Relaxed structures: amorphous SiO2/HfO2 with an oxide layer of 50% W and 50% Yb

Each slab has the added oxide between SiO2 below and HfO2 above. Learned potentials melted, quenched and relaxed it. DFT then relaxed only its middle, for up to 12 steps.

A slab (Hf24O114Si24W4Yb4), relaxed in r2SCAN:
170
Lattice="10.5 0 0 0 10.5 0 0 0 30" pbc="T T F"
O 7.008 1.477 5.379
O 7.602 4.289 5.412
O 7.91 9.407 5.465
O 3.692 1.853 5.579
O 8.846 6.849 5.638
O 3.615 4.779 5.68
O 2.352 7.379 5.755
O 5.194 10.15 5.783
O 0.074 8.82 5.988
Si 6.789 10.482 6.024
Si 7.038 2.917 6.149
O 2.514 9.981 6.081
Si 9.007 8.393 6.19
Si 3.836 0.393 6.333
Si 3.943 3.288 6.334
Si 7.943 5.652 6.285
Si 2.973 6.073 6.502
Si 1.629 8.667 6.476
O 6.534 6.389 6.597
O 5.534 3.272 6.69
O 8.116 2.613 7.315
O 1.665 5.462 7.253
O 4.109 6.675 7.508
O 2.869 3.189 7.563
O 8.678 5.124 7.649
O 6.96 10.434 7.644
O 8.649 8.45 7.789
O 3.984 0.674 7.939
O 0.127 3.354 7.867
Si 5.672 6.67 7.928
Si 1.584 4.051 8.031
O 1.655 8.47 8.102
Si 9.042 3.619 8.163
O 6.181 8.06 8.624
Si 7.398 9.168 8.565
O 1.439 0.582 8.682
O 5.913 5.393 8.896
Si 3.001 0.8 9.214
Si 1.529 9.541 9.289
O 1.589 4.166 9.649
O 8.845 3.536 9.786
O 4.035 4.441 10.021
O 2.992 9.844 10.002
O 7.788 9.49 10.057
O 3.152 2.03 10.228
O 6.36 3.114 10.188
Si 5.594 4.554 10.246
O 0.375 9.236 10.349
Si 2.804 3.581 10.505
Si 7.832 2.844 10.853
O 8.271 1.316 10.988
Si 7.967 10.293 11.426
O 5.793 5.009 11.832
Si 0.274 9.784 11.877
O 2.555 3.988 12.037
O 0.656 0.85 12.085
O 9.211 9.651 12.253
O 6.649 10.222 12.315
O 7.705 3.428 12.4
O 1.351 8.983 12.736
Si 6.282 3.994 13.042
O 1.632 6.44 12.954
O 2.888 1.61 13.188
Si 1.293 1.591 13.371
O 5.232 2.799 13.378
O 0.65 3.132 13.415
W 1.846 4.74 13.592
Si 2.062 7.901 13.677
Si 6.312 10.021 13.886
O 3.581 7.958 14.037
O 4.887 0.268 14.144
Si 4.219 1.742 14.14
O 6.332 8.536 14.412
O 6.527 4.7 14.511
O 3.268 4.714 14.612
O 7.37 0.43 14.78
O 0.829 1.135 14.858
O 1.135 7.949 15.04
O 0.759 4.903 15.083
Yb 10.113 3.022 15.516
O 3.66 2.082 15.61
Yb 4.853 8.16 15.814
O 8.643 4.635 16.176
W 6.893 4.702 16.39
O 3.137 9.393 16.443
O 8.694 1.889 16.515
W 7.646 0.398 16.645
Yb 2.184 0.921 16.581
O 3.206 6.857 16.64
Yb 2.241 4.913 16.721
O 6.093 3.146 16.843
O 6.03 6.29 16.816
W 1.755 8.119 16.783
O 8.726 9.616 16.941
O 1.06 2.936 17.037
O 5.972 9.926 16.983
O 0.782 6.502 17.225
O 0.773 9.677 17.172
O 7.201 1.04 18.543
O 7.17 4.72 18.513
O 1.954 1.065 18.749
O 4.629 4.589 18.841
O 1.945 4.679 18.82
O 1.916 8.124 18.805
O 4.604 8.107 18.837
O 4.673 1.158 18.898
O 7.072 8.09 18.868
O 9.96 1.131 18.991
Hf 5.826 2.866 19
O 9.945 4.594 18.965
Hf 0.661 2.86 19.13
Hf 5.905 6.409 19.083
O 9.938 8.102 19.113
Hf 5.866 9.806 19.07
Hf 0.594 6.352 19.292
Hf 0.585 9.877 19.255
Hf 8.485 4.597 20.337
Hf 3.263 1.111 20.367
Hf 8.491 1.124 20.36
O 7.307 2.864 20.364
Hf 3.281 4.624 20.382
Hf 3.27 8.122 20.384
Hf 8.415 8.115 20.393
O 2.103 2.859 20.548
O 7.307 6.277 20.549
O 7.315 9.937 20.525
O 2.1 6.391 20.65
O 2.083 9.863 20.619
O 4.62 2.892 20.788
O 9.818 2.868 20.838
O 4.623 6.372 20.777
O 4.594 9.852 20.788
O 9.785 6.306 20.877
O 9.792 9.906 20.87
O 3.426 1.125 22.488
O 8.676 1.107 22.487
O 3.427 4.619 22.481
O 8.676 4.608 22.482
O 3.426 8.127 22.485
O 8.676 8.111 22.485
O 0.706 1.118 22.683
O 5.956 1.116 22.681
O 0.705 4.615 22.683
O 5.955 4.616 22.677
O 0.704 8.12 22.685
O 5.955 8.119 22.679
Hf 4.84 2.866 22.966
Hf 10.091 2.865 22.969
Hf 4.844 6.367 22.963
Hf 10.093 6.365 22.968
Hf 4.839 9.868 22.97
Hf 10.089 9.867 22.972
Hf 2.176 1.121 24.075
Hf 7.425 1.111 24.072
Hf 2.181 4.618 24.07
Hf 7.428 4.611 24.067
Hf 2.178 8.121 24.072
Hf 7.427 8.111 24.07
O 3.474 2.874 24.443
O 8.72 2.859 24.44
O 3.477 6.371 24.436
O 8.725 6.355 24.44
O 3.472 9.872 24.445
O 8.72 9.856 24.446
O 1.031 2.87 24.499
O 6.279 2.864 24.494
O 1.036 6.37 24.494
O 6.283 6.364 24.491
O 1.029 9.873 24.501
O 6.278 9.864 24.498

A slab (Hf24O114Si24W4Yb4), relaxed in r2SCAN:
170
Lattice="10.5 0 0 0 10.5 0 0 0 30" pbc="T T F"
O 9.567 7.525 5.12
O 6.724 8.22 5.099
O 1.742 6.793 5.576
O 4.538 7.1 5.62
Si 8.147 7.855 5.888
Si 5.357 8.448 6.037
Si 0.199 6.823 6.098
O 7.968 3.675 6.269
O 10.166 5.298 6.348
Si 3.17 6.574 6.348
O 4.016 9.436 6.379
O 5.403 3.307 6.549
O 6.979 1.038 6.561
O 3.407 5.007 6.6
O 7.877 6.436 6.733
O 8.493 9.266 6.67
Si 6.842 2.643 6.897
Si 8.683 5.002 6.954
O 6.141 8.973 7.394
Si 7.304 10.127 7.382
Si 4.506 4.257 7.516
O 0.11 7.643 7.5
O 3.148 7.397 7.753
Si 3.329 9.028 7.828
O 1.824 9.548 8.077
O 5.345 5.358 8.429
O 6.963 2.756 8.507
O 3.683 3.305 8.527
O 8.854 4.557 8.528
Si 0.592 8.653 8.664
O 7.638 0.006 8.908
O 4.172 9.455 9.144
O 10.077 9.801 9.148
O 9.391 1.949 9.154
Si 8.339 3.198 9.263
Si 9.044 0.406 9.659
O 0.869 7.735 9.942
Si 5.22 5.741 9.999
Si 3.196 3.566 10.053
O 1.887 4.534 10.24
O 4.38 7.093 10.316
Si 4.829 8.67 10.429
O 6.728 5.963 10.531
O 6.476 8.574 10.549
O 4.502 4.454 10.697
O 8.002 3.431 10.824
O 3.185 2.315 11.02
O 8.89 7.387 10.986
Si 7.298 7.331 11.209
O 9.027 0.32 11.28
Si 10.491 7.583 11.291
Si 1.264 4.856 11.733
O 10.38 3.994 11.833
O 4.335 9.333 11.809
O 0.696 6.349 12.016
Si 8.818 3.787 12.168
O 0.123 8.891 12.191
Yb 4.465 2.955 12.548
Si 9.662 10.124 12.636
O 2.442 4.619 12.805
O 6.859 7.185 12.8
O 8.07 4.995 12.944
O 5.269 1.083 12.982
O 8.783 2.537 13.208
Si 4.605 10.159 13.196
O 0.353 0.59 13.291
O 5.415 4.736 13.396
Si 6.71 5.672 13.562
O 8.532 9.63 13.649
O 3.044 10.326 13.842
O 3.124 2.521 14.237
W 1.778 1.24 14.341
O 5.278 9.198 14.357
Si 9.512 2.709 14.631
O 0.619 2.841 14.577
Yb 2.987 4.824 14.817
Yb 7.334 8.456 14.91
O 6.743 6.266 15.075
O 8.778 3.894 15.427
O 9.182 1.347 15.489
O 1.35 8.173 15.605
Yb 3.448 8.656 15.595
O 4.022 6.546 15.668
O 9.238 7.356 15.691
O 1.295 5.554 15.8
O 1.607 0.682 15.944
O 4.577 3.924 16.217
O 4.286 1.039 16.366
W 0.308 6.971 16.431
O 7.58 9.938 16.706
Hf 5.6 6.003 16.835
O 6.879 1.929 16.863
W 5.157 2.373 17.009
Si 8.593 4.235 17.005
W 8.669 0.858 17.169
O 6.293 7.802 17.233
O 7.077 4.691 17.261
O 9.875 5.155 17.423
O 3.509 8.825 17.595
O 10.111 10.421 17.613
O 9.082 2.791 17.818
O 0.394 7.699 18.138
Hf 6.695 9.203 18.643
O 4.636 2.655 18.743
O 4.601 5.49 18.812
O 8.08 0.443 19.012
O 5.179 0.12 19.052
O 1.599 2.719 19.054
O 1.559 5.244 19.182
Hf 10.345 4.07 19.276
Hf 3.531 9.342 19.412
Hf 10.203 9.257 19.418
O 1.58 10.183 19.409
Hf 3.172 3.967 19.491
O 8.586 4.982 19.502
O 8.277 8.245 19.471
O 5.418 8.215 19.812
O 10.081 2.479 20.541
O 3.059 7.702 20.475
Hf 1.508 1.341 20.595
Hf 4.908 6.487 20.571
Hf 8.588 6.496 20.634
Hf 5.119 1.409 20.681
O 6.706 2.61 20.655
Hf 1.482 6.54 20.72
O 10.428 7.763 20.737
Hf 8.285 1.489 20.773
O 3.306 2.56 20.9
O 10.14 0.013 21.056
O 3.36 0.091 21.138
O 3.271 5.226 21.139
O 6.716 5.859 21.121
O 6.749 0.086 21.214
O 10.361 5.231 21.158
O 1.5 1.227 22.785
O 5.011 1.228 22.782
O 8.505 1.234 22.782
O 1.508 6.476 22.777
O 5.003 6.479 22.779
O 8.504 6.482 22.777
O 1.506 3.947 22.973
O 5.004 3.949 22.969
O 8.505 3.954 22.977
O 1.503 9.199 22.974
O 5.004 9.201 22.979
O 8.503 9.204 22.973
Hf 3.255 5.065 23.26
Hf 6.754 5.068 23.259
Hf 10.256 5.066 23.26
Hf 3.254 10.313 23.265
Hf 6.754 10.319 23.267
Hf 10.254 10.319 23.266
Hf 1.504 2.48 24.368
Hf 5.005 2.482 24.364
Hf 8.504 2.481 24.368
Hf 1.503 7.727 24.363
Hf 5.003 7.728 24.366
Hf 8.503 7.732 24.361
O 3.256 1.185 24.734
O 6.758 1.187 24.742
O 10.252 1.186 24.743
O 3.254 6.433 24.735
O 6.753 6.436 24.734
O 10.256 6.435 24.731
O 3.255 3.627 24.79
O 6.752 3.63 24.789
O 10.255 3.629 24.791
O 3.251 8.875 24.793
O 6.754 8.877 24.792
O 10.252 8.877 24.79

A slab (Hf24O114Si24W4Yb4), relaxed in r2SCAN:
170
Lattice="10.5 0 0 0 10.5 0 0 0 30" pbc="T T F"
O 8.241 4.316 5.243
O 5.349 4.508 5.375
O 0.232 5.026 5.362
O 10.277 2.437 5.764
O 2.716 5.594 5.776
O 0.695 7.567 5.833
Si 9.689 3.949 5.948
O 0.072 10.287 6.011
Si 6.854 4.629 6.058
O 8.18 1.117 6.205
Si 1.188 6.043 6.18
O 2.595 9.152 6.191
Si 3.985 4.705 6.301
O 5.634 1.477 6.424
O 3.477 3.138 6.54
Si 0.996 9.025 6.499
Si 9.772 1.103 6.563
O 6.851 6.189 6.567
O 5.046 8.304 7.004
Si 7.044 1.832 7.12
Si 4.295 1.884 7.237
O 6.988 3.467 7.209
Si 3.743 9.258 7.341
Si 5.669 6.847 7.507
O 3.729 0.395 7.554
O 9.613 4.097 7.576
O 4.532 5.652 7.551
O 0.929 5.877 7.791
O 0.747 9.041 8.11
O 9.845 1.242 8.214
O 7.288 1.22 8.616
O 4.702 2.615 8.621
Si 10.188 5.199 8.614
O 3.22 8.6 8.734
O 8.946 6.193 8.899
O 6.398 7.083 8.932
Si 1.738 8.465 9.309
Si 8.675 1.485 9.391
O 3.211 4.508 9.848
Si 7.699 6.616 9.847
O 0.494 4.639 9.905
O 1.702 6.952 9.898
O 8.363 2.984 10.041
Si 4.135 3.158 10.076
Si 1.898 5.384 10.328
O 7.143 5.285 10.534
O 1.652 9.49 10.528
O 8.775 0.476 10.628
O 5.597 3.261 10.817
Si 7.184 3.746 10.876
O 8.356 7.518 11.015
O 3.205 2.231 11.082
O 1.95 5.461 11.922
Si 1.325 9.385 12.095
Si 8.175 0.411 12.165
O 6.7 1.139 12.246
O 10.24 9.147 12.155
Si 8.888 8.227 12.415
O 7.416 3.586 12.48
O 1.928 0.35 12.63
Si 2.891 1.742 12.633
O 7.788 9.404 12.58
O 1.961 8.066 12.798
O 9.175 1.163 13.14
Si 2.151 6.495 13.137
O 4.372 1.572 13.316
W 6.035 2.548 13.293
O 4.961 4.106 13.306
O 1.962 2.654 13.622
O 3.707 6.436 13.553
O 9.176 7.313 13.691
Yb 0.294 1.303 14.292
Si 4.467 5.259 14.333
O 1.181 5.854 14.287
O 0.881 9.748 14.773
O 6.805 2.553 14.859
O 5.852 5.98 14.856
O 10.228 3.216 15.095
Hf 1.536 4.09 15.419
O 3.501 4.616 15.429
O 7.853 9.643 15.37
Yb 10.147 6.863 15.515
O 3.687 9.557 15.643
W 2.046 9.187 16.033
O 8.394 5.647 16.099
O 1.704 7.454 16.293
O 9.868 0.946 16.399
Yb 8.574 3.078 16.37
W 6.684 6.181 16.491
O 2.057 2.532 16.678
W 8.585 10.116 16.84
O 0.591 5.011 16.94
O 6.017 7.818 16.852
O 4.732 1.737 17.007
O 9.67 8.528 16.999
O 7.574 1.325 17.131
O 5.909 4.68 17.071
Si 3.396 2.365 17.578
O 1.486 9.954 17.589
O 7.2 9.708 18.245
Hf 6.041 1.071 18.358
O 9.248 3.286 18.475
O 3.817 3.68 18.517
O 7.129 6.36 18.544
Yb 0.571 1.286 18.607
O 2.805 1.442 18.823
O 4.717 9.989 18.797
O 9.535 10.257 18.776
O 4.581 6.585 18.881
Hf 5.747 8.27 18.915
O 6.51 3.004 18.955
Hf 0.254 4.753 18.951
O 9.941 6.662 18.953
Hf 0.318 8.603 18.982
Hf 5.653 4.795 19.16
O 2.131 8.021 19.437
O 1.052 2.999 19.72
O 1.912 5.218 19.975
O 1.247 10.296 20.055
O 6.976 1.077 20.237
Hf 3.195 10.199 20.209
Hf 8.139 2.995 20.273
Hf 2.922 3.167 20.305
Hf 8.35 6.547 20.27
Hf 3.201 6.656 20.317
O 7.13 8.281 20.377
Hf 8.279 10.111 20.356
O 7.1 4.873 20.564
O 9.563 4.797 20.712
O 9.662 8.415 20.735
O 4.081 1.449 20.846
O 9.434 1.418 20.773
O 4.328 4.777 20.781
O 4.343 8.423 20.774
O 3.128 3.131 22.41
O 8.378 3.125 22.411
O 3.127 6.626 22.41
O 8.377 6.629 22.41
O 3.126 10.125 22.409
O 8.376 10.127 22.411
O 0.408 3.126 22.606
O 5.656 3.126 22.608
O 0.406 6.622 22.607
O 5.656 6.628 22.605
O 0.404 10.125 22.607
O 5.657 10.127 22.607
Hf 4.544 1.376 22.891
Hf 9.792 1.376 22.893
Hf 4.542 4.877 22.893
Hf 9.792 4.874 22.893
Hf 4.542 8.377 22.892
Hf 9.791 8.373 22.892
Hf 1.88 3.125 23.996
Hf 7.13 3.126 23.997
Hf 1.879 6.623 23.996
Hf 7.128 6.626 23.995
Hf 1.878 10.124 23.994
Hf 7.13 10.126 23.997
O 0.735 1.376 24.419
O 3.176 1.377 24.362
O 5.984 1.376 24.422
O 8.427 1.379 24.368
O 0.733 4.874 24.423
O 3.176 4.879 24.369
O 5.983 4.878 24.42
O 8.424 4.877 24.365
O 0.735 8.374 24.417
O 3.177 8.376 24.367
O 5.985 8.379 24.419
O 8.427 8.376 24.369

A slab (Hf24O114Si24W4Yb4), relaxed in r2SCAN:
170
Lattice="10.5 0 0 0 10.5 0 0 0 30" pbc="T T F"
O 6.974 1.133 5.221
O 1.548 0.157 5.445
O 4.211 0.313 5.402
O 9.504 0.503 5.411
O 8.792 3.213 5.411
Si 8.408 1.641 5.81
O 10.424 8.464 5.939
Si 5.689 0.572 6.072
Si 2.854 0.858 6.117
O 9.564 5.928 6.059
Si 0.152 10.073 6.105
O 3.076 2.492 6.192
O 7.142 5.053 6.338
Si 8.686 4.574 6.356
O 6.045 9.573 6.566
Si 9.586 7.378 6.836
O 8.088 7.968 6.935
O 4.683 4.481 6.955
O 5.433 1.809 7.108
Si 4.251 2.934 7.254
O 8.391 1.663 7.444
Si 5.97 5.375 7.401
O 5.741 6.997 7.48
Si 6.633 8.383 7.479
O 2.651 0.529 7.728
O 0.215 10.229 7.74
O 0.504 2.255 7.783
O 9.149 4.119 7.85
Si 9.465 2.589 8.246
Si 1.196 0.878 8.361
O 10.138 7.206 8.37
O 3.826 2.789 8.794
O 6.43 4.784 8.837
O 6.766 9.087 8.921
O 0.897 0.72 9.925
O 9.486 2.479 9.895
Si 10.269 7.572 9.944
O 8.713 0.141 10.021
O 1.077 8.554 10.195
Si 7.701 9.405 10.192
Si 3.795 2.681 10.35
Si 6.643 5.182 10.485
O 8.807 8.199 10.457
Si 9.919 1.037 10.561
O 0.068 6.186 10.743
O 5.753 6.571 10.726
O 3.696 9.915 10.658
O 4.998 1.667 10.762
O 3.837 4.246 10.802
O 8.219 5.275 10.856
O 2.442 2.247 11.139
Si 2.408 8.947 11.081
O 3.184 7.526 11.23
O 6.511 9.96 11.176
Si 5.022 0.144 11.342
O 6.082 4.179 11.705
Si 4.631 7.074 11.815
O 10.151 0.841 12.146
W 9.759 5.063 12.083
Si 4.551 4.401 12.259
O 0.869 3.993 12.407
O 1.796 9.691 12.409
Si 2.1 2.912 12.59
O 5.179 8.302 12.691
O 4.283 5.863 12.828
O 4.84 0.318 12.963
Si 0.875 0.329 13.112
O 3.601 3.401 13.198
O 8.6 4.021 13.155
O 9.832 6.299 13.247
O 1.687 1.671 13.543
O 6.79 5.883 14.073
W 5.08 9.373 14.245
Si 7.516 4.484 14.356
O 0.307 10.197 14.485
O 6.435 3.268 14.614
O 3.775 8.489 15.03
O 6.604 8.815 14.958
O 4.729 0.308 15.509
Hf 4.985 2.319 15.561
O 0.014 7.53 15.625
O 8.369 4.89 15.707
O 4.721 5.691 15.945
Yb 6.802 6.85 16.002
W 0.314 9.233 16.096
O 3.313 3.366 16.185
O 0.247 3.82 16.4
Hf 10.016 5.694 16.587
O 1.878 5.987 16.652
W 3.393 5.053 16.869
O 9.453 9.697 17.017
O 1.806 9.051 17.115
O 1.056 1.328 17.174
Si 10.435 2.487 17.217
O 8.546 6.933 17.248
Yb 3.942 9.336 17.204
O 8.918 1.965 17.275
O 5.51 2.19 17.302
O 5.357 7.76 17.365
O 3.744 5.604 18.595
O 10.349 5.623 18.612
O 3.769 0.377 18.763
O 0.027 2.88 18.937
O 6.931 0.594 19.08
Yb 1.975 1.709 19.102
O 3.595 3.069 19.083
O 6.947 5.838 19.058
Yb 1.705 7.06 19.139
O 10.427 8.206 19.121
O 3.546 8.253 19.11
Hf 8.488 1.858 19.22
O 6.955 3.142 19.215
O 7.083 8.344 19.231
Hf 5.287 1.81 19.335
Hf 8.704 7.009 19.289
Hf 5.403 7.133 19.32
O 1.684 0.123 20.417
O 9.031 0.252 20.374
Hf 0.023 4.294 20.518
O 1.76 5.44 20.479
Hf 3.493 4.345 20.627
Hf 6.959 4.515 20.625
Hf 3.534 9.641 20.598
Hf 7.054 9.731 20.607
O 8.845 5.511 20.714
Hf 0.04 9.45 20.663
O 5.209 0.308 20.84
O 5.125 5.574 20.75
O 1.738 2.988 21.038
O 8.832 2.988 20.999
O 5.274 8.302 21.036
O 5.241 3.034 21.075
O 1.781 8.195 21.066
O 8.764 8.272 21.098
O 0.018 4.164 22.702
O 3.51 4.164 22.699
O 7.021 4.162 22.701
O 0.016 9.413 22.695
O 3.513 9.412 22.694
O 7.021 9.412 22.695
O 0.014 1.636 22.896
O 3.512 1.635 22.893
O 7.018 1.634 22.891
O 0.013 6.883 22.894
O 3.516 6.884 22.894
O 7.014 6.882 22.89
Hf 5.265 2.749 23.178
Hf 1.763 2.751 23.185
Hf 8.766 2.753 23.183
Hf 1.763 7.998 23.176
Hf 5.266 7.999 23.179
Hf 8.765 8 23.177
Hf 0.014 0.16 24.282
Hf 3.513 0.16 24.28
Hf 7.016 0.163 24.28
Hf 0.014 5.413 24.287
Hf 3.513 5.412 24.285
Hf 7.014 5.415 24.285
O 5.261 4.117 24.649
O 5.266 9.367 24.649
O 1.763 1.306 24.711
O 5.265 1.308 24.703
O 8.764 1.31 24.71
O 1.766 4.117 24.661
O 8.769 4.118 24.66
O 1.763 6.56 24.708
O 5.266 6.56 24.711
O 8.76 6.561 24.708
O 1.767 9.363 24.651
O 8.768 9.367 24.652

A slab (Hf24O114Si24W4Yb4), relaxed in r2SCAN:
170
Lattice="10.5 0 0 0 10.5 0 0 0 30" pbc="T T F"
O 3.003 5.303 5.285
O 2.218 7.992 5.319
O 0.328 6.162 5.518
O 0.389 10.054 5.555
O 3.007 0.001 5.848
O 3.948 2.685 5.839
Si 1.937 6.441 5.823
O 8.006 0.011 5.976
O 9.13 8.247 6.044
Si 4.059 4.326 6.131
O 5.602 4.932 6.065
Si 1.809 9.397 6.081
O 8.254 5.712 6.283
Si 9.46 9.825 6.339
Si 9.542 6.713 6.396
Si 3.913 1.186 6.558
O 5.473 0.71 6.714
Si 6.841 5.403 7.063
Si 6.946 0.243 7.22
O 2.064 6.485 7.448
O 3.537 4.511 7.612
O 1.465 8.93 7.643
O 9.767 10.467 7.829
O 6.519 6.773 7.886
O 10.076 6.903 7.923
O 3.166 1.264 8.003
O 7.048 4.171 8.118
O 6.835 9.361 8.09
O 7.665 1.368 8.171
Si 1.074 7.456 8.284
Si 9.141 1.09 8.845
O 5.386 2.35 8.85
Si 6.793 7.977 8.945
O 10.055 2.446 9.081
Si 2.93 4.493 9.158
Si 3.949 1.769 9.323
Si 6.386 3.491 9.389
O 1.318 4.273 9.434
O 3.502 5.824 9.888
O 1.395 7.691 9.878
O 3.419 3.16 9.988
O 5.582 7.538 9.993
O 7.954 8.36 10.078
O 3.997 0.461 10.193
Si 0.526 3.048 10.202
O 5.814 4.774 10.163
O 9.065 0.302 10.281
O 7.36 2.708 10.424
Si 4.974 6.1 10.559
O 1.366 1.731 10.693
Si 8.156 9.683 11.012
O 6.748 0.07 11.31
Si 1.893 8.22 11.372
O 10.102 3.475 11.469
Si 6.92 1.745 11.646
O 1.201 9.704 11.631
O 3.459 8.448 11.836
Si 1.358 0.785 12.021
Yb 4.482 10.351 11.996
O 5.423 2.04 12.138
O 4.991 6.069 12.151
O 1.354 7.029 12.388
O 2.42 4.45 12.472
O 8.712 9.345 12.495
O 2.816 1.061 12.742
O 8.154 1.855 12.653
Si 9.598 2.62 12.778
O 0.186 1.392 12.987
Yb 3.722 2.957 13.13
Si 1.939 5.767 13.226
Yb 4.917 7.413 13.641
O 7.016 7.777 13.734
Si 8.088 8.916 13.944
O 9.398 3.638 13.971
O 4.769 9.612 14.218
O 3.171 6.304 14.261
O 0.966 5.353 14.495
O 1.659 9.492 14.534
O 5.14 1.756 14.705
O 7.323 10.174 14.754
O 9.417 8.538 14.896
O 3.287 3.594 15.22
W 5.616 0.097 15.48
Yb 9.784 4.7 15.608
W 0.614 8.765 15.677
O 5.491 6.826 15.799
O 6.378 4.118 16.029
Hf 2.542 5.369 15.978
O 1.451 7.29 16.224
O 9.352 2.704 16.452
Hf 4.76 2.87 16.472
O 8.143 6.008 16.502
O 6.774 1.597 16.606
O 4.256 0.927 16.813
W 6.417 5.734 16.815
O 5.484 9.452 16.925
O 0.977 4.711 17.064
O 0.583 9.873 17.104
O 4.179 4.859 17.181
O 8.387 10.285 17.444
W 8.373 1.696 17.493
O 5.096 2.873 18.54
O 2.774 9.105 18.591
Hf 4.429 10.246 18.583
O 10.046 1.3 18.663
O 6.081 5.802 18.709
O 10.153 6.841 18.677
O 7.043 8.213 18.692
O 2.773 6.34 18.835
Si 7.714 9.661 18.806
O 2.766 1.048 18.887
O 7.835 2.772 18.87
Hf 0.873 5.323 19.013
Hf 1.125 10.412 18.991
O 6.508 0.266 19.158
Hf 4.224 4.825 19.262
O 2.415 3.892 19.486
O 10.111 4.106 19.898
O 8.936 9.472 19.868
O 4.728 8.702 20.065
Hf 2.825 7.79 20.209
Hf 6.185 2.16 20.253
Hf 6.244 7.301 20.26
Hf 2.989 2.293 20.445
Hf 9.725 2.313 20.375
Hf 9.83 7.721 20.37
O 1.06 8.973 20.383
O 4.587 0.976 20.741
O 1.058 1.346 20.793
O 4.686 3.552 20.8
O 4.512 6.274 20.792
O 1.086 6.437 20.847
O 8.081 6.669 20.858
O 8.004 1.469 20.962
O 2.817 2.362 22.494
O 6.314 2.362 22.491
O 9.815 2.364 22.491
O 2.818 7.609 22.478
O 6.321 7.613 22.477
O 9.824 7.61 22.475
O 2.821 5.08 22.677
O 6.319 5.083 22.67
O 9.819 5.082 22.675
O 2.819 10.335 22.682
O 6.318 10.336 22.686
O 9.82 10.336 22.679
Hf 1.069 0.951 22.973
Hf 4.568 0.951 22.978
Hf 8.07 0.951 22.975
Hf 1.071 6.197 22.958
Hf 4.569 6.199 22.956
Hf 8.07 6.2 22.956
Hf 2.82 3.615 24.076
Hf 6.318 3.618 24.071
Hf 9.817 3.616 24.073
Hf 2.819 8.858 24.066
Hf 6.32 8.86 24.067
Hf 9.821 8.859 24.063
O 1.065 2.317 24.448
O 8.067 2.322 24.447
O 1.069 7.561 24.433
O 4.573 7.566 24.429
O 8.072 7.567 24.429
O 4.57 2.32 24.451
O 1.069 4.76 24.491
O 4.571 4.764 24.492
O 8.066 4.766 24.49
O 1.069 10.004 24.495
O 4.566 10.007 24.5
O 8.072 10.008 24.496
